Relaxed point defects in HfSnO4 (Pnc2)

Each is one defect in a periodic cell, named by the atoms that it adds and removes. Nearby atoms may have rearranged, and its site needn't be the most stable one. Unless it was free, the lattice is the bulk crystal's, which may come from another functional.

One interstitial H atom (HHf16O64Sn16, charge -1), loosely relaxed in r2SCAN+rVV10:
97
Lattice="0 9.7078 -5.6834 0 9.7078 5.6834 10.4072 0 -5.6834" pbc="T T T"
Hf 10.401 9.887 -10.551
O 9.591 8.388 -9.262
O 8.702 6.225 -8.019
O 6.902 8.458 -8.043
O 8.701 11.076 -7.928
Sn 7.789 4.909 -6.74
Sn 2.729 9.599 -6.742
Sn 7.815 9.724 -6.703
Sn 7.821 14.55 -6.71
O 9.517 3.949 -6.439
O 9.524 8.657 -6.366
O 9.533 13.49 -6.352
O 6.084 5.939 -6.348
O 4.407 8.584 -6.334
O 6.107 10.785 -6.332
H 9.945 1.924 -5.624
O 6.899 3.731 -5.164
O 8.701 6.006 -5.154
O 1.703 8.581 -5.171
O 6.927 8.585 -5.161
O 3.579 10.816 -5.151
O 8.737 15.693 -5.168
O 3.514 5.975 -5.143
O 8.712 10.822 -5.1
O 6.918 13.425 -5.146
O 8.348 0.779 -4.877
Hf 5.204 4.856 -4.67
Hf 10.385 4.86 -4.734
Hf 5.248 9.705 -4.654
Hf 5.235 14.56 -4.694
Sn 7.768 2.411 -3.852
Sn 2.602 7.305 -3.877
Sn 7.812 7.287 -3.864
Sn 2.618 12.126 -3.903
Sn 7.855 17.067 -3.918
Sn 7.839 12.148 -3.825
O 6.034 1.374 -3.486
O 4.292 3.512 -3.493
O 9.496 3.492 -3.544
O 0.92 6.188 -3.503
O 6.101 6.217 -3.503
O 4.324 8.356 -3.497
O 9.528 8.355 -3.509
O 0.92 11.057 -3.51
O 6.13 11.07 -3.481
O 4.314 13.207 -3.524
O 9.538 13.204 -3.474
O 6.145 15.927 -3.535
O 6.87 8.434 -2.355
O 3.557 1.268 -2.331
O 1.702 3.547 -2.289
O 6.878 3.562 -2.315
O 3.532 6.168 -2.316
O 8.716 6.161 -2.308
O 1.722 8.407 -2.301
O 3.516 11.024 -2.315
O 1.711 13.271 -2.331
O 6.871 13.304 -2.326
O 3.539 15.842 -2.329
O 8.689 11.056 -2.205
Hf 0.007 7.327 -1.9
Hf 0.017 12.147 -1.876
Hf 5.196 12.156 -1.855
Hf 5.243 16.969 -1.91
Hf 5.193 2.421 -1.827
Hf 5.208 7.291 -1.817
Sn 2.603 4.875 -1.04
Sn 2.595 9.726 -1.029
Sn 7.737 9.696 -1.011
Sn 2.608 14.566 -1.022
O 1.113 0.955 -0.799
O 6.092 5.881 -0.693
O 0.917 5.981 -0.67
O 4.276 8.64 -0.664
O 9.493 8.673 -0.727
O 0.888 10.798 -0.669
O 6.03 10.778 -0.67
O 4.313 13.496 -0.658
O 0.899 15.627 -0.666
O 4.298 3.781 -0.65
O 6.752 8.435 0.414
O 1.669 3.707 0.491
O 3.533 5.978 0.524
O 1.695 8.595 0.536
O 3.494 10.834 0.544
O 1.696 13.428 0.533
Hf 0.01 9.718 0.997
Hf 5.186 9.715 1.004
Hf 0.007 14.547 1.012
Sn 2.59 7.255 1.793
Sn 2.583 12.126 1.849
O 0.879 6.188 2.162
O 4.288 8.35 2.177
O 0.874 11.057 2.199
O 1.727 8.332 3.362
Hf 0.01 7.28 3.839
Hf 0.022 12.108 3.975

One interstitial H atom (HHf32O128Sn32, charge +1), loosely relaxed in r2SCAN+rVV10:
193
Lattice="-10.4072 -9.7078 0 10.4072 -9.7078 0 0 -9.7078 11.3667" pbc="T T T"
O -1.686 -18.28 0.523
O -3.52 -15.677 0.505
O 1.665 -15.689 0.526
O 3.503 -13.454 0.536
O -1.726 -13.42 0.489
O 1.683 -10.869 0.534
O -8.717 -10.819 0.53
O -3.506 -10.841 0.519
O 6.892 -10.838 0.523
O -6.876 -8.591 0.503
O -1.693 -8.595 0.528
O 3.51 -8.595 0.523
O -3.519 -5.989 0.522
O 1.684 -5.987 0.522
O -1.692 -3.73 0.516
O 3.505 -3.729 0.53
Hf -0.079 -14.562 0.881
Hf 0.004 -19.407 0.99
Hf -5.217 -14.562 0.99
Hf 5.209 -14.565 0.986
Hf -5.187 -9.724 0.977
Hf -0.001 -9.721 0.984
Hf 5.197 -9.721 0.992
Hf -0.004 -4.859 0.99
Sn 2.62 -17.008 1.743
Sn -2.62 -16.978 1.785
Sn 2.599 -12.163 1.826
Sn -7.81 -12.131 1.81
Sn -2.611 -12.138 1.813
Sn 7.808 -12.136 1.803
Sn -2.61 -7.291 1.808
Sn 2.596 -7.291 1.805
O -0.884 -15.912 2.148
O 0.902 -18.014 2.182
O 4.28 -15.906 2.171
O 0.935 -13.379 2.218
O -4.316 -13.208 2.171
O 6.099 -13.211 2.171
O -0.86 -11.123 2.153
O 4.302 -11.078 2.176
O 9.512 -11.051 2.167
O -6.105 -11.049 2.174
O -4.332 -8.352 2.172
O 0.893 -8.371 2.17
O 6.096 -8.357 2.165
O -0.902 -6.217 2.169
O 4.303 -6.216 2.169
O 0.89 -3.497 2.169
H 1.364 -14.815 2.85
O 1.655 -15.666 3.335
O 1.68 -20.7 3.358
O -1.708 -18.114 3.359
O 3.454 -18.046 3.381
O -3.512 -15.869 3.357
O 6.88 -15.86 3.358
O -6.898 -13.259 3.363
O -1.696 -13.276 3.357
O 3.52 -13.268 3.404
O 8.718 -13.258 3.358
O 1.675 -11.052 3.365
O -3.513 -11.009 3.359
O 6.897 -11.006 3.36
O -1.695 -8.423 3.357
O 3.51 -8.423 3.36
O 1.686 -6.163 3.361
Hf -0.001 -21.842 3.826
Hf -5.212 -16.996 3.824
Hf -0.076 -17.026 3.822
Hf 5.195 -16.981 3.828
Hf -0.02 -12.15 3.849
Hf -5.211 -12.135 3.829
Hf 5.218 -12.135 3.834
Hf -0.002 -7.289 3.824
Sn 2.596 -19.409 4.648
Sn -7.808 -14.566 4.646
Sn -2.61 -14.566 4.649
Sn 7.806 -14.562 4.641
Sn 2.597 -9.724 4.645
Sn -2.613 -19.426 4.66
Sn -2.612 -9.708 4.652
Sn 2.672 -14.492 4.795
O -0.892 -20.475 5.003
O -4.312 -18.346 5.009
O 0.897 -18.305 4.997
O -6.099 -15.638 5.007
O -0.885 -15.628 4.996
O 4.325 -15.633 5.042
O -9.514 -13.489 5.007
O -4.311 -13.489 5.009
O 0.915 -13.48 5.035
O 6.099 -13.495 5.026
O -6.105 -10.771 5.002
O -0.904 -10.796 5.009
O 4.305 -10.789 5.013
O 0.889 -8.655 5.002
O -4.321 -8.632 5.004
O -0.896 -5.93 5.002
O -3.523 -20.544 6.205
O 1.683 -20.532 6.201
O -1.686 -18.274 6.186
O 3.509 -18.287 6.204
O -8.722 -15.693 6.202
O -3.513 -15.688 6.203
O 1.699 -15.685 6.209
O 6.914 -15.7 6.202
O -6.895 -13.435 6.2
O -1.683 -13.433 6.195
O 8.718 -13.431 6.196
O -3.522 -10.835 6.202
O 1.689 -10.846 6.208
O -1.689 -8.592 6.199
O 3.506 -8.585 6.2
O 3.571 -13.407 6.28
Hf -0.004 -24.273 6.663
Hf -5.215 -19.412 6.67
Hf -0.002 -19.407 6.665
Hf 5.196 -19.417 6.669
Hf -5.209 -14.564 6.668
Hf -0.009 -14.559 6.682
Hf 5.256 -14.583 6.713
Hf -0.001 -9.718 6.668
Sn -2.598 -21.837 7.484
Sn 2.599 -21.845 7.484
Sn -7.807 -16.989 7.487
Sn -2.604 -16.989 7.491
Sn 2.602 -16.997 7.502
Sn 7.806 -17.007 7.489
Sn -2.606 -12.136 7.487
Sn 2.595 -12.117 7.529
O 0.892 -22.915 7.844
O -0.894 -20.76 7.845
O 4.305 -20.773 7.85
O -4.31 -18.062 7.85
O 9.51 -15.927 7.842
O -4.309 -13.212 7.848
O 0.894 -8.361 7.85
O 0.891 -18.061 7.85
O 6.094 -18.069 7.853
O -6.101 -15.917 7.853
O -0.894 -15.919 7.852
O 4.304 -15.92 7.863
O 0.896 -13.213 7.86
O 6.116 -13.207 7.875
O -0.897 -11.068 7.853
O 4.305 -11.048 7.868
O -1.689 -22.97 9.032
O 3.509 -22.971 9.049
O -3.508 -20.714 9.045
O 1.689 -20.718 9.042
O -6.898 -18.118 9.042
O -1.686 -18.117 9.04
O 8.717 -18.127 9.044
O -8.722 -15.864 9.049
O -3.519 -15.866 9.045
O 1.687 -15.865 9.049
O 6.872 -15.865 9.022
O -1.695 -13.269 9.041
O -3.513 -11.013 9.048
O 3.51 -18.128 9.052
O 3.511 -13.249 9.068
O 1.671 -11.002 9.058
Hf 0.001 -26.711 9.493
Hf -5.203 -21.83 9.514
Hf -0.002 -21.834 9.493
Hf 5.204 -21.847 9.505
Hf -5.207 -16.994 9.51
Hf 0.002 -16.995 9.517
Hf 5.193 -17.002 9.519
Hf -0.015 -12.143 9.52
Sn -2.643 -24.26 10.291
Sn 2.602 -24.272 10.331
Sn -7.807 -19.417 10.329
Sn -2.597 -19.416 10.327
Sn 2.601 -19.434 10.341
Sn 7.804 -19.421 10.337
Sn -2.604 -14.57 10.331
Sn 2.598 -14.563 10.337
O -0.932 -25.346 10.652
O -4.33 -23.194 10.695
O 0.889 -23.194 10.686
O -6.103 -20.491 10.7
O -0.893 -20.493 10.688
O 4.309 -20.502 10.699
O 0.895 -18.358 10.698
O -9.505 -18.331 10.705
O -4.305 -18.347 10.691
O 6.098 -18.348 10.701
O -6.109 -15.647 10.703
O -0.897 -15.641 10.695
O 4.304 -15.64 10.698
O -4.316 -13.497 10.694
O 0.89 -13.49 10.699
O -0.889 -10.775 10.705
